Relaxed structures from a DFT study of C on O's site next to interstitial Li in HfO2 (P21/c)

They can include metastable forms and reference structures, such as a clean host or a free molecule. Learned potentials proposed many of the starting structures, and made any amorphous part.

A periodic cell (CHf48LiO95, charge +1), relaxed in HSE06:
145
Lattice="-4.2463 10.3485 -5.2284 4.2463 10.3485 5.2284 11.134 -5.1742 -5.2284" pbc="T T T"
Hf 7.823 7.589 -8.949
O 6.172 6.558 -8.053
C 6.279 3.907 -7.845
O 6.702 9.142 -7.732
Li 4.667 5.357 -7.26
O 8.495 1.7 -7.065
O 3.468 6.786 -7.072
O 8.511 6.87 -7.07
Hf -0.017 7.971 -6.755
Hf 5.144 8.048 -6.771
Hf 5.118 2.685 -6.549
Hf 7.315 5.37 -6.357
Hf 7.357 0.182 -6.313
Hf 2.138 5.382 -6.264
Hf 2.191 10.56 -6.291
Hf 7.37 10.592 -6.318
O 9.068 -0.889 -6.028
O 3.881 4.273 -5.991
O 8.991 4.261 -6.021
O -1.156 9.494 -6.047
O 3.905 9.456 -6.011
O 9.037 9.457 -6.004
O 5.73 6.463 -5.427
O 5.813 1.249 -5.255
O 10.896 1.34 -5.345
O 0.614 6.515 -5.325
O 10.876 6.5 -5.339
O 0.635 11.69 -5.319
O 5.778 11.672 -5.323
O 10.873 11.689 -5.33
O 1.112 9.018 -5.1
O 6.245 9.01 -5.122
O 6.222 3.802 -5.023
O 8.053 6.05 -4.456
O -2.173 11.237 -4.462
O 8.126 0.902 -4.443
O 2.942 6.063 -4.429
O 2.95 11.222 -4.417
O 8.127 11.308 -4.442
Hf 9.963 15.473 -4.405
Hf 9.817 -0.195 -4.143
Hf 4.668 4.966 -4.106
Hf 9.774 4.957 -4.148
Hf -0.475 10.134 -4.13
Hf 4.651 10.113 -4.145
Hf 9.808 10.123 -4.124
Hf 12.028 2.384 -3.715
Hf 6.91 7.546 -3.71
Hf 12.017 7.53 -3.705
Hf 1.759 7.553 -3.684
Hf 1.766 12.724 -3.689
Hf 6.84 12.671 -3.697
Hf 11.94 12.739 -3.696
Hf 6.926 2.348 -3.65
O 8.593 -1.666 -3.392
O 3.497 3.481 -3.401
O 8.61 3.477 -3.377
O 3.479 8.636 -3.406
O -1.711 8.667 -3.408
O 8.6 8.655 -3.394
O -1.628 13.838 -3.392
O 3.504 13.805 -3.411
O 9.081 13.997 -3.224
O 5.328 11.608 -2.763
O 5.335 1.243 -2.692
O 10.46 1.279 -2.722
O 0.183 6.438 -2.722
O 5.338 6.442 -2.746
O 10.443 6.417 -2.727
O 10.415 11.511 -2.668
O 0.192 11.603 -2.719
O 5.342 16.774 -2.702
O 5.816 -1.278 -2.486
O 0.682 3.931 -2.516
O 5.806 3.922 -2.456
O 10.934 3.918 -2.501
O 10.946 9.04 -2.49
O 0.642 9.086 -2.5
O 5.803 9.099 -2.514
O 0.676 14.267 -2.484
O 5.837 14.258 -2.5
O 2.55 1.718 -1.858
O 7.623 12.072 -1.867
O 7.664 1.693 -1.786
O 12.794 1.7 -1.848
O 2.522 6.881 -1.818
O 7.65 6.878 -1.826
O 12.796 6.856 -1.833
O 2.512 12.06 -1.809
O 2.51 17.242 -1.815
Hf -0.884 2.833 -1.58
Hf 4.247 2.813 -1.51
Hf 9.375 2.8 -1.52
Hf -0.93 7.965 -1.539
Hf 4.238 7.977 -1.533
Hf 9.364 7.967 -1.517
Hf -0.9 13.151 -1.515
Hf 4.216 13.151 -1.528
Hf 1.404 0.212 -1.172
Hf 1.336 5.396 -1.085
Hf 6.48 5.386 -1.076
Hf 11.579 5.385 -1.104
Hf 6.474 10.549 -1.093
Hf 1.318 10.557 -1.088
Hf 1.332 15.745 -1.073
O 3.046 4.29 -0.784
O 8.205 4.298 -0.78
O 13.286 4.261 -0.829
O 3.043 9.47 -0.818
O 8.189 9.47 -0.788
O 3.055 14.66 -0.812
O -0.141 1.392 -0.225
O 4.904 6.505 -0.121
O 10.026 6.487 -0.103
O 4.912 11.678 -0.15
O 0.303 19.371 -0.025
O 10.54 3.829 0.141
O 0.245 3.868 0.108
O 5.373 3.852 0.136
O 0.203 9.027 0.105
O 5.377 9.019 0.082
O 10.497 8.988 0.126
O 0.228 14.187 0.121
O 5.347 14.2 0.11
O 2.085 6.064 0.787
O 7.224 6.05 0.804
O 12.362 6.052 0.778
O 2.074 11.222 0.78
O 7.243 11.252 0.768
O 2.051 16.382 0.803
Hf 3.802 4.971 1.087
Hf 8.931 4.956 1.096
Hf 3.798 10.139 1.054
Hf 8.934 10.11 1.111
Hf 3.76 15.326 1.091
Hf 6.026 7.547 1.514
Hf 11.164 7.533 1.531
Hf 6.035 12.73 1.503
O 2.613 8.647 1.792
O 7.735 8.633 1.818
O 2.599 13.808 1.796
O 4.476 11.613 2.443
O 4.455 6.436 2.496
O 4.944 9.101 2.659
Hf 3.379 7.969 3.655

A periodic cell (CHf48LiO95, net moment 1 μB), relaxed in HSE06:
145
Lattice="-4.2463 10.3485 -5.2284 4.2463 10.3485 5.2284 11.134 -5.1742 -5.2284" pbc="T T T"
Hf 7.754 7.556 -8.925
Li 8.663 4.915 -8.055
O 6.146 6.505 -7.931
C 6.825 3.966 -7.7
O 6.689 9.102 -7.732
O 8.538 1.708 -7.065
O 8.521 6.815 -7.075
O 3.379 6.905 -7.03
Hf 5.132 2.839 -6.761
Hf -0.001 7.959 -6.78
Hf 5.091 8.005 -6.754
Hf 7.34 0.224 -6.328
Hf 2.218 5.384 -6.311
Hf 2.233 10.576 -6.345
Hf 7.337 10.569 -6.313
Hf 7.198 5.475 -6.186
O 9.059 4.352 -6.074
O -1.154 9.485 -6.055
O 9.056 -0.878 -6.029
O 3.922 4.301 -5.993
O 9.036 9.438 -6.027
O 3.936 9.509 -6.032
O 0.655 11.674 -5.355
O 10.888 11.664 -5.353
O 10.926 -3.843 -5.324
O 10.893 1.336 -5.345
O 5.785 1.35 -5.343
O 0.64 6.5 -5.346
O 10.893 6.505 -5.349
O 5.683 6.569 -5.266
O 5.766 11.69 -5.343
O 1.173 8.995 -5.148
O 6.246 9.039 -5.105
O 6.224 3.876 -5.04
O 8.09 0.894 -4.443
O 2.932 6.031 -4.407
O 8.075 6.084 -4.357
O -2.162 11.151 -4.369
O 2.942 11.221 -4.43
O 8.095 11.235 -4.445
Hf 9.791 4.972 -4.158
Hf -0.323 10.123 -4.214
Hf 9.794 -0.203 -4.146
Hf 4.639 4.956 -4.091
Hf 4.667 10.146 -4.136
Hf 9.799 10.119 -4.142
Hf 9.802 15.305 -4.127
Hf 6.901 2.38 -3.7
Hf 12.023 2.377 -3.703
Hf 1.782 7.536 -3.693
Hf 12.029 7.545 -3.699
Hf 1.784 12.731 -3.69
Hf 6.906 12.718 -3.699
Hf 11.994 12.702 -3.734
Hf 6.877 7.584 -3.648
O -1.576 8.631 -3.458
O 8.597 -1.678 -3.404
O 3.471 3.459 -3.384
O 8.621 3.472 -3.427
O 3.502 8.628 -3.415
O 8.603 8.655 -3.388
O -1.65 13.794 -3.417
O 3.495 13.807 -3.415
O 8.583 13.843 -3.407
O 5.33 1.265 -2.731
O 10.451 1.264 -2.73
O 0.206 6.427 -2.724
O 5.32 6.43 -2.688
O 10.456 6.429 -2.73
O 0.205 11.588 -2.742
O 5.316 11.608 -2.729
O 10.452 11.558 -2.735
O 5.33 16.781 -2.736
O 5.809 -1.245 -2.517
O 0.679 3.913 -2.491
O 5.791 3.919 -2.468
O 10.937 3.923 -2.509
O 0.706 9.091 -2.521
O 5.799 9.104 -2.486
O 10.943 9.073 -2.501
O 0.663 14.253 -2.493
O 5.802 14.272 -2.498
O 2.509 1.711 -1.785
O 7.652 1.725 -1.822
O 12.77 1.706 -1.823
O 2.517 6.885 -1.805
O 7.626 6.913 -1.772
O 12.78 6.876 -1.816
O 2.516 12.061 -1.812
O 7.638 12.055 -1.836
O 2.516 17.238 -1.812
Hf -0.894 2.8 -1.524
Hf 4.226 2.806 -1.515
Hf 9.371 2.815 -1.533
Hf -0.894 7.974 -1.532
Hf 4.231 7.977 -1.512
Hf 9.366 7.98 -1.519
Hf -0.907 13.137 -1.533
Hf 4.242 13.145 -1.525
Hf 1.342 0.191 -1.082
Hf 1.33 5.389 -1.083
Hf 6.457 5.392 -1.069
Hf 11.592 5.388 -1.085
Hf 1.335 10.562 -1.088
Hf 6.472 10.577 -1.082
Hf 1.342 15.727 -1.084
O 3.048 4.303 -0.79
O 8.178 4.304 -0.802
O 13.301 4.291 -0.788
O 3.047 9.474 -0.798
O 8.184 9.487 -0.795
O 3.058 14.636 -0.81
O 4.881 6.504 -0.094
O 10.018 6.507 -0.113
O 4.887 11.676 -0.107
O 0.232 3.848 0.117
O 5.355 3.839 0.131
O 10.492 3.849 0.109
O 0.233 9.016 0.1
O 5.363 9.014 0.115
O 10.495 9.023 0.107
O 0.232 14.182 0.11
O 5.369 14.18 0.118
O 0.243 19.35 0.062
O 2.069 6.047 0.805
O 7.198 6.035 0.817
O 12.339 6.068 0.797
O 2.074 11.219 0.796
O 7.205 11.232 0.808
O 2.09 16.359 0.786
Hf 3.785 4.959 1.097
Hf 8.925 4.958 1.086
Hf 3.794 10.133 1.086
Hf 8.925 10.141 1.081
Hf 3.796 15.303 1.083
Hf 6.02 7.546 1.528
Hf 11.149 7.552 1.523
Hf 6.008 12.715 1.542
O 2.61 8.638 1.814
O 7.747 8.627 1.798
O 2.621 13.796 1.815
O 4.45 6.424 2.504
O 4.448 11.594 2.511
O 4.934 9.091 2.718
Hf 3.352 7.972 3.693

A periodic cell (CHf48LiO95, charge -1), relaxed in HSE06:
145
Lattice="-4.2463 10.3485 -5.2284 4.2463 10.3485 5.2284 11.134 -5.1742 -5.2284" pbc="T T T"
Hf 7.752 7.553 -8.926
Li 8.639 4.921 -8.091
O 6.138 6.565 -7.946
C 6.764 3.973 -7.749
O 6.695 9.12 -7.735
O 8.589 1.65 -7.072
O 8.527 6.788 -7.092
O 3.374 6.914 -7.021
Hf 5.181 2.869 -6.805
Hf 0.003 7.958 -6.784
Hf 5.103 7.998 -6.753
Hf 7.346 0.223 -6.325
Hf 2.225 5.379 -6.312
Hf 2.237 10.574 -6.344
Hf 7.34 10.572 -6.314
Hf 7.182 5.401 -6.228
O 9.075 4.343 -6.069
O -1.144 9.486 -6.06
O 9.05 -0.903 -6.009
O 3.919 4.304 -5.991
O 9.031 9.428 -6.026
O 3.937 9.511 -6.028
O 0.657 11.674 -5.355
O 10.943 -3.841 -5.332
O 5.799 1.35 -5.341
O 10.902 1.335 -5.343
O 0.638 6.502 -5.349
O 5.685 6.549 -5.279
O 10.897 6.503 -5.349
O 5.765 11.683 -5.347
O 10.869 11.667 -5.343
O 1.176 8.995 -5.146
O 6.247 9.028 -5.11
O 6.209 3.879 -5.017
O 8.101 0.902 -4.444
O 2.928 6.031 -4.407
O 8.075 6.07 -4.372
O -2.149 11.157 -4.385
O 2.942 11.222 -4.425
O 8.094 11.227 -4.447
Hf 9.788 4.972 -4.159
Hf -0.324 10.122 -4.214
Hf 9.796 -0.206 -4.141
Hf 4.637 4.955 -4.096
Hf 4.671 10.144 -4.138
Hf 9.802 10.118 -4.141
Hf 9.853 15.287 -4.097
Hf 6.896 2.378 -3.704
Hf 12.025 2.378 -3.701
Hf 1.783 7.534 -3.695
Hf 12.029 7.54 -3.697
Hf 6.887 7.563 -3.67
Hf 1.782 12.732 -3.686
Hf 6.91 12.715 -3.691
Hf 11.96 12.748 -3.681
O 8.588 -1.659 -3.39
O 3.466 3.462 -3.379
O 8.619 3.473 -3.424
O -1.584 8.643 -3.448
O 3.503 8.628 -3.416
O 8.608 8.645 -3.394
O -1.65 13.798 -3.413
O 3.488 13.811 -3.412
O 8.532 13.861 -3.413
O 5.329 1.268 -2.733
O 10.449 1.272 -2.731
O 0.217 6.426 -2.727
O 5.322 6.431 -2.694
O 10.46 6.427 -2.731
O 10.447 11.542 -2.724
O 0.207 11.584 -2.743
O 5.302 11.607 -2.727
O 5.331 16.781 -2.74
O 5.803 -1.237 -2.515
O 0.678 3.912 -2.487
O 5.786 3.918 -2.459
O 10.938 3.92 -2.505
O 0.709 9.088 -2.521
O 5.806 9.104 -2.496
O 10.947 9.065 -2.498
O 0.658 14.252 -2.486
O 5.789 14.272 -2.495
O 2.513 1.711 -1.794
O 7.651 1.723 -1.823
O 12.776 1.697 -1.829
O 2.525 6.883 -1.806
O 7.628 6.904 -1.782
O 12.79 6.864 -1.821
O 7.641 12.04 -1.845
O 2.513 12.062 -1.809
O 2.52 17.238 -1.82
Hf -0.889 2.796 -1.52
Hf 4.225 2.805 -1.515
Hf 9.372 2.815 -1.533
Hf -0.895 7.97 -1.532
Hf 4.241 7.978 -1.519
Hf 9.369 7.973 -1.521
Hf -0.917 13.128 -1.534
Hf 4.239 13.148 -1.522
Hf 1.345 0.185 -1.091
Hf 1.333 5.389 -1.083
Hf 6.457 5.391 -1.071
Hf 11.611 5.381 -1.064
Hf 1.334 10.559 -1.088
Hf 6.481 10.583 -1.093
Hf 1.335 15.741 -1.068
O 3.048 4.3 -0.785
O 8.168 4.297 -0.8
O 13.297 4.266 -0.786
O 3.05 9.473 -0.805
O 8.186 9.48 -0.798
O 3.048 14.636 -0.807
O 4.881 6.502 -0.097
O 10.008 6.502 -0.117
O 4.89 11.676 -0.11
O 0.274 19.346 0.012
O 5.354 3.839 0.137
O 10.478 3.844 0.107
O 0.236 3.851 0.117
O 0.243 9.016 0.104
O 5.365 9.009 0.104
O 10.496 9.018 0.108
O 0.229 14.18 0.115
O 5.359 14.183 0.12
O 2.075 6.049 0.803
O 7.199 6.036 0.811
O 12.327 6.072 0.805
O 2.08 11.22 0.792
O 7.205 11.23 0.805
O 2.082 16.371 0.782
Hf 3.787 4.957 1.104
Hf 8.926 4.958 1.084
Hf 3.801 10.131 1.078
Hf 8.93 10.144 1.074
Hf 3.778 15.314 1.082
Hf 6.022 7.546 1.524
Hf 11.158 7.546 1.522
Hf 6.009 12.717 1.538
O 2.613 8.639 1.809
O 7.749 8.627 1.792
O 2.617 13.799 1.821
O 4.454 6.424 2.505
O 4.451 11.593 2.504
O 4.941 9.093 2.693
Hf 3.358 7.977 3.694

A periodic cell (CHf48LiO95, charge +1), relaxed in DD-r2SCAN (22% exact exchange):
145
Lattice="-4.2408 10.328 -5.2028 4.2408 10.328 5.2028 11.0645 -5.164 -5.2028" pbc="T T T"
Hf 7.753 7.574 -8.904
O 6.111 6.537 -8.004
C 6.216 3.892 -7.816
O 6.653 9.122 -7.698
Li 4.595 5.353 -7.258
O 8.415 1.716 -7.011
O 3.418 6.789 -7.018
O 8.431 6.873 -7.016
Hf -0.037 7.951 -6.718
Hf 5.099 8.029 -6.734
Hf 5.068 2.679 -6.515
Hf 7.297 0.179 -6.281
Hf 7.249 5.357 -6.322
Hf 2.159 10.535 -6.258
Hf 7.311 10.567 -6.286
Hf 2.101 5.369 -6.227
O 9.019 -0.866 -6.017
O 3.848 4.278 -5.97
O 8.938 4.272 -6.011
O -1.152 9.498 -6.038
O 3.883 9.459 -5.996
O 8.989 9.455 -5.992
O 5.678 6.458 -5.387
O 10.819 1.339 -5.312
O 0.586 6.504 -5.29
O 10.799 6.487 -5.307
O 0.609 11.668 -5.286
O 5.731 11.654 -5.289
O 10.797 11.664 -5.301
O 5.761 1.252 -5.221
O 1.096 8.997 -5.077
O 6.207 8.994 -5.1
O 6.184 3.799 -5.007
O 8.058 0.88 -4.402
O 2.897 6.03 -4.382
O 7.985 6.02 -4.419
O -2.194 11.189 -4.42
O 2.908 11.18 -4.374
O 8.065 11.266 -4.403
Hf 9.898 15.438 -4.382
Hf 9.757 -0.193 -4.122
Hf 9.713 4.95 -4.127
Hf 4.631 4.959 -4.084
Hf -0.485 10.117 -4.109
Hf 4.62 10.101 -4.12
Hf 9.75 10.102 -4.102
Hf 11.955 2.381 -3.696
Hf 1.737 7.543 -3.662
Hf 6.86 7.534 -3.691
Hf 11.944 7.515 -3.685
Hf 1.744 12.701 -3.669
Hf 6.812 12.657 -3.672
Hf 11.869 12.711 -3.681
Hf 6.877 2.348 -3.631
O 8.553 -1.682 -3.39
O 3.485 3.448 -3.402
O 8.57 3.45 -3.376
O -1.7 8.625 -3.411
O 3.467 8.598 -3.406
O 8.56 8.617 -3.393
O -1.616 13.784 -3.395
O 3.49 13.756 -3.41
O 9.011 13.933 -3.232
O 5.292 1.237 -2.671
O 10.393 1.272 -2.702
O 0.165 6.422 -2.702
O 5.296 6.426 -2.724
O 10.376 6.4 -2.707
O 0.176 11.576 -2.699
O 5.294 11.588 -2.742
O 5.298 16.739 -2.681
O 10.347 11.484 -2.648
O 5.786 -1.275 -2.475
O 0.676 3.924 -2.507
O 10.878 3.911 -2.492
O 10.89 9.022 -2.48
O 0.635 9.07 -2.49
O 5.773 9.084 -2.505
O 0.669 14.238 -2.476
O 5.805 14.235 -2.488
O 5.776 3.915 -2.45
O 2.513 1.739 -1.825
O 7.605 1.71 -1.758
O 12.711 1.716 -1.821
O 2.485 6.892 -1.786
O 7.592 6.883 -1.797
O 12.712 6.861 -1.801
O 2.478 12.057 -1.779
O 7.567 12.061 -1.834
O 2.474 17.23 -1.784
Hf -0.884 2.823 -1.57
Hf 4.222 2.802 -1.501
Hf 9.325 2.79 -1.508
Hf -0.933 7.945 -1.529
Hf 9.314 7.947 -1.507
Hf 4.212 7.957 -1.524
Hf -0.902 13.118 -1.507
Hf 4.192 13.12 -1.519
Hf 1.391 0.208 -1.166
Hf 1.323 5.382 -1.079
Hf 6.442 5.371 -1.07
Hf 11.514 5.37 -1.096
Hf 1.306 10.531 -1.082
Hf 6.435 10.523 -1.085
Hf 1.32 15.706 -1.069
O 3.044 4.305 -0.8
O 8.176 4.309 -0.791
O 13.232 4.271 -0.848
O 3.041 9.474 -0.832
O 8.16 9.469 -0.799
O 3.053 14.653 -0.826
O -0.148 1.39 -0.217
O 4.872 6.492 -0.114
O 9.971 6.478 -0.094
O 4.879 11.655 -0.141
O 0.306 19.327 -0.028
O 5.352 3.841 0.13
O 10.495 3.821 0.138
O 0.248 3.856 0.104
O 0.205 9.006 0.101
O 5.356 8.996 0.079
O 10.452 8.969 0.124
O 0.233 14.154 0.116
O 5.323 14.166 0.11
O 2.059 6.027 0.804
O 7.175 6.015 0.821
O 12.29 6.012 0.803
O 2.048 11.175 0.798
O 7.191 11.204 0.789
O 2.023 16.321 0.821
Hf 8.891 4.948 1.095
Hf 3.785 4.962 1.082
Hf 3.783 10.121 1.05
Hf 8.893 10.092 1.11
Hf 3.743 15.296 1.09
Hf 5.999 7.533 1.507
Hf 11.109 7.52 1.527
Hf 6.006 12.707 1.499
O 2.621 8.604 1.762
O 7.718 8.591 1.793
O 2.606 13.755 1.769
O 4.453 11.586 2.439
O 4.434 6.418 2.488
O 4.932 9.084 2.642
Hf 3.375 7.947 3.637

A periodic cell (CHf48LiO95, net moment 1 μB), relaxed in DD-r2SCAN (22% exact exchange):
145
Lattice="-4.2408 10.328 -5.2028 4.2408 10.328 5.2028 11.0645 -5.164 -5.2028" pbc="T T T"
Hf 7.692 7.542 -8.886
Li 8.614 4.897 -8.001
O 6.089 6.491 -7.89
C 6.772 3.957 -7.667
O 6.64 9.084 -7.702
O 8.466 1.718 -7.017
O 8.45 6.815 -7.03
O 3.328 6.909 -6.98
Hf 5.088 2.827 -6.73
Hf -0.019 7.938 -6.749
Hf 5.047 7.985 -6.722
Hf 7.284 0.218 -6.3
Hf 2.186 5.368 -6.283
Hf 7.281 10.543 -6.285
Hf 2.203 10.55 -6.318
Hf 7.142 5.462 -6.159
O 9.008 4.357 -6.06
O 9.008 -0.86 -6.018
O 3.896 4.308 -5.981
O 8.987 9.436 -6.018
O -1.152 9.483 -6.046
O 3.915 9.511 -6.023
O 10.851 -3.836 -5.296
O 5.735 1.346 -5.315
O 10.819 1.333 -5.316
O 0.615 6.488 -5.317
O 10.819 6.493 -5.321
O 10.813 11.641 -5.325
O 0.633 11.653 -5.328
O 5.715 11.666 -5.314
O 5.633 6.555 -5.239
O 1.158 8.974 -5.131
O 6.206 9.016 -5.087
O 6.183 3.863 -5.023
O 8.024 0.871 -4.405
O 2.889 5.996 -4.368
O 2.899 11.174 -4.391
O 8.029 11.191 -4.409
O 8.008 6.051 -4.321
O -2.169 11.115 -4.34
Hf -0.331 10.105 -4.197
Hf 9.736 -0.202 -4.128
Hf 4.605 4.946 -4.072
Hf 9.732 4.964 -4.139
Hf 4.633 10.127 -4.118
Hf 9.741 10.101 -4.124
Hf 9.742 15.278 -4.108
Hf 6.854 2.377 -3.685
Hf 11.952 2.373 -3.688
Hf 1.761 7.523 -3.679
Hf 11.959 7.532 -3.685
Hf 1.763 12.707 -3.676
Hf 6.858 12.694 -3.684
Hf 11.927 12.677 -3.72
Hf 6.831 7.57 -3.633
O -1.571 8.602 -3.455
O 8.558 -1.695 -3.406
O 3.458 3.429 -3.387
O 8.583 3.444 -3.429
O 3.489 8.588 -3.419
O 8.565 8.616 -3.391
O -1.637 13.748 -3.421
O 3.483 13.756 -3.421
O 8.544 13.795 -3.411
O 5.29 1.259 -2.716
O 10.386 1.258 -2.714
O 0.191 6.411 -2.709
O 5.279 6.413 -2.672
O 10.39 6.413 -2.714
O 10.387 11.532 -2.719
O 0.19 11.561 -2.727
O 5.275 11.581 -2.712
O 5.29 16.744 -2.72
O 5.78 -1.241 -2.512
O 0.675 3.906 -2.486
O 5.762 3.911 -2.464
O 10.883 3.916 -2.505
O 0.701 9.074 -2.516
O 5.768 9.087 -2.481
O 10.888 9.055 -2.496
O 0.66 14.226 -2.489
O 5.772 14.244 -2.494
O 2.477 1.726 -1.762
O 7.595 1.741 -1.796
O 12.689 1.721 -1.799
O 2.484 6.892 -1.78
O 12.698 6.881 -1.793
O 7.58 12.048 -1.813
O 2.483 12.058 -1.787
O 2.484 17.224 -1.787
O 7.569 6.919 -1.747
Hf -0.892 2.789 -1.519
Hf 4.203 2.796 -1.511
Hf 9.322 2.805 -1.527
Hf -0.892 7.953 -1.526
Hf 4.207 7.956 -1.506
Hf 9.317 7.959 -1.513
Hf -0.903 13.107 -1.528
Hf 4.218 13.115 -1.52
Hf 1.332 0.187 -1.08
Hf 1.319 5.373 -1.081
Hf 6.421 5.376 -1.066
Hf 11.531 5.373 -1.083
Hf 1.324 10.537 -1.086
Hf 6.434 10.551 -1.08
Hf 1.331 15.691 -1.082
O 3.046 4.315 -0.808
O 8.15 4.315 -0.819
O 13.248 4.301 -0.804
O 3.045 9.475 -0.815
O 8.156 9.487 -0.812
O 3.056 14.629 -0.828
O 4.85 6.493 -0.092
O 9.962 6.494 -0.11
O 4.856 11.654 -0.104
O 0.238 3.836 0.108
O 5.336 3.829 0.122
O 10.447 3.838 0.101
O 0.238 8.995 0.092
O 5.343 8.994 0.108
O 10.451 9 0.099
O 5.348 14.148 0.109
O 0.238 14.151 0.102
O 0.248 19.309 0.058
O 2.047 6.013 0.816
O 7.15 6 0.829
O 12.267 6.036 0.808
O 2.051 11.174 0.808
O 7.157 11.187 0.819
O 2.068 16.303 0.798
Hf 3.772 4.951 1.089
Hf 8.886 4.95 1.078
Hf 3.78 10.115 1.079
Hf 8.886 10.123 1.073
Hf 3.783 15.274 1.076
Hf 5.994 7.533 1.518
Hf 11.096 7.539 1.512
Hf 5.982 12.691 1.531
O 2.617 8.598 1.784
O 7.729 8.588 1.768
O 2.628 13.746 1.785
O 4.43 6.408 2.494
O 4.428 11.567 2.502
O 4.924 9.073 2.698
Hf 3.348 7.952 3.673

A periodic cell (CHf48LiO95, charge -1), relaxed in DD-r2SCAN (22% exact exchange):
145
Lattice="-4.2408 10.328 -5.2028 4.2408 10.328 5.2028 11.0645 -5.164 -5.2028" pbc="T T T"
Hf 7.691 7.538 -8.886
Li 8.594 4.906 -8.029
O 6.081 6.549 -7.905
C 6.71 3.967 -7.714
O 6.647 9.101 -7.704
O 8.518 1.661 -7.025
O 8.457 6.789 -7.046
O 3.322 6.918 -6.97
Hf 5.135 2.859 -6.771
Hf -0.015 7.939 -6.753
Hf 5.058 7.979 -6.72
Hf 7.29 0.218 -6.297
Hf 2.192 5.365 -6.283
Hf 2.207 10.549 -6.317
Hf 7.284 10.547 -6.286
Hf 7.125 5.389 -6.2
O 9.023 4.351 -6.056
O -1.143 9.485 -6.051
O 9.002 -0.885 -5.998
O 3.89 4.31 -5.977
O 8.983 9.427 -6.016
O 3.916 9.514 -6.019
O 10.869 -3.834 -5.304
O 5.749 1.348 -5.313
O 10.828 1.333 -5.314
O 0.612 6.492 -5.32
O 5.634 6.536 -5.251
O 10.822 6.492 -5.32
O 10.794 11.646 -5.315
O 0.636 11.655 -5.327
O 5.714 11.661 -5.318
O 1.161 8.975 -5.129
O 6.208 9.007 -5.092
O 6.165 3.868 -4.997
O 8.034 0.88 -4.406
O 2.883 5.997 -4.368
O -2.157 11.123 -4.356
O 2.899 11.176 -4.386
O 8.027 11.185 -4.41
O 8.008 6.038 -4.334
Hf -0.332 10.105 -4.197
Hf 9.738 -0.204 -4.122
Hf 4.602 4.947 -4.075
Hf 9.728 4.964 -4.14
Hf 4.637 10.126 -4.119
Hf 9.744 10.102 -4.122
Hf 9.794 15.259 -4.079
Hf 6.85 2.376 -3.688
Hf 11.954 2.376 -3.686
Hf 1.762 7.522 -3.681
Hf 11.958 7.528 -3.682
Hf 6.84 7.551 -3.654
Hf 1.761 12.709 -3.672
Hf 6.862 12.693 -3.676
Hf 11.893 12.727 -3.667
O 8.548 -1.676 -3.391
O 3.453 3.435 -3.382
O 8.58 3.446 -3.426
O -1.578 8.616 -3.444
O 3.491 8.588 -3.421
O 8.569 8.608 -3.397
O -1.637 13.752 -3.416
O 3.476 13.761 -3.417
O 8.493 13.813 -3.417
O 5.288 1.263 -2.717
O 10.384 1.266 -2.715
O 0.201 6.413 -2.712
O 5.282 6.415 -2.678
O 10.394 6.412 -2.714
O 10.383 11.518 -2.708
O 0.192 11.558 -2.727
O 5.261 11.581 -2.71
O 5.291 16.745 -2.723
O 5.774 -1.233 -2.51
O 0.673 3.907 -2.483
O 5.757 3.912 -2.453
O 10.883 3.914 -2.501
O 10.892 9.049 -2.493
O 0.705 9.072 -2.517
O 5.776 9.087 -2.49
O 0.655 14.226 -2.481
O 5.758 14.244 -2.49
O 2.482 1.727 -1.771
O 7.594 1.74 -1.797
O 12.695 1.712 -1.806
O 2.492 6.891 -1.781
O 7.571 6.911 -1.756
O 12.708 6.869 -1.798
O 7.584 12.036 -1.821
O 2.48 12.06 -1.784
O 2.488 17.225 -1.796
Hf -0.887 2.786 -1.515
Hf 4.202 2.796 -1.509
Hf 9.323 2.806 -1.527
Hf -0.892 7.95 -1.525
Hf 4.216 7.959 -1.513
Hf 9.319 7.954 -1.515
Hf -0.914 13.1 -1.528
Hf 4.214 13.119 -1.516
Hf 1.335 0.183 -1.09
Hf 1.322 5.375 -1.08
Hf 6.421 5.377 -1.068
Hf 11.549 5.367 -1.063
Hf 1.323 10.535 -1.086
Hf 6.444 10.558 -1.09
Hf 1.323 15.707 -1.066
O 3.046 4.312 -0.802
O 8.141 4.309 -0.817
O 13.244 4.277 -0.805
O 3.048 9.476 -0.823
O 8.158 9.481 -0.814
O 3.045 14.63 -0.824
O 4.851 6.492 -0.094
O 9.953 6.491 -0.114
O 4.86 11.655 -0.107
O 0.279 19.305 0.006
O 0.242 3.84 0.11
O 5.334 3.83 0.129
O 10.433 3.834 0.1
O 0.248 8.995 0.096
O 5.345 8.99 0.097
O 10.452 8.997 0.1
O 0.235 14.15 0.107
O 5.339 14.153 0.112
O 2.053 6.016 0.815
O 7.152 6.002 0.824
O 12.256 6.04 0.816
O 2.058 11.177 0.803
O 7.158 11.188 0.816
O 2.06 16.319 0.794
Hf 3.773 4.951 1.096
Hf 8.887 4.951 1.077
Hf 3.787 10.114 1.071
Hf 8.892 10.127 1.066
Hf 3.765 15.287 1.076
Hf 5.997 7.534 1.513
Hf 11.106 7.533 1.512
Hf 5.982 12.695 1.527
O 2.62 8.6 1.778
O 7.731 8.59 1.762
O 2.624 13.752 1.792
O 4.434 6.409 2.494
O 4.43 11.568 2.494
O 4.93 9.077 2.672
Hf 3.355 7.957 3.673
